Relaxed crystal structures

TiCrAs (P-62m), relaxed in LDA:
{"group": "P-62m", "cell": {"a": 6.5, "c": 3.26}, "sites": [["Ti", "3g", 0.5971, 0, 0.5], ["Cr", "3f", 0.2569, 0, 0], ["As", "2c", "1/3", "2/3", 0], ["As", "1b", 0, 0, 0.5]]}

VMnAs (P-62m), relaxed in LDA:
{"group": "P-62m", "cell": {"a": 6.055, "c": 3.491}, "sites": [["V", "3g", 0.5859, 0, 0.5], ["Mn", "3f", 0.2465, 0, 0], ["As", "2c", "1/3", "2/3", 0], ["As", "1b", 0, 0, 0.5]]}

NbMnAs (Pnma), relaxed in LDA:
{"group": "Pnma", "cell": {"a": 6.18, "b": 3.719, "c": 7.125}, "sites": [["Nb", "4c", 0.0254, 0.25, 0.6799], ["Mn", "4c", 0.1404, 0.25, 0.0565], ["As", "4c", 0.2689, 0.25, 0.3741]]}

ZrFeAs (P-62m), relaxed in LDA:
{"group": "P-62m", "cell": {"a": 6.287, "c": 3.787}, "sites": [["Zr", "3g", 0.5808, 0, 0.5], ["Fe", "3f", 0.2361, 0, 0], ["As", "2c", "1/3", "2/3", 0], ["As", "1b", 0, 0, 0.5]]}

VCoAs (Pnma), relaxed in LDA:
{"group": "Pnma", "cell": {"a": 5.89, "b": 3.607, "c": 6.775}, "sites": [["V", "4c", 0.0297, 0.25, 0.6747], ["Co", "4c", 0.1433, 0.25, 0.0584], ["As", "4c", 0.2614, 0.25, 0.3753]]}
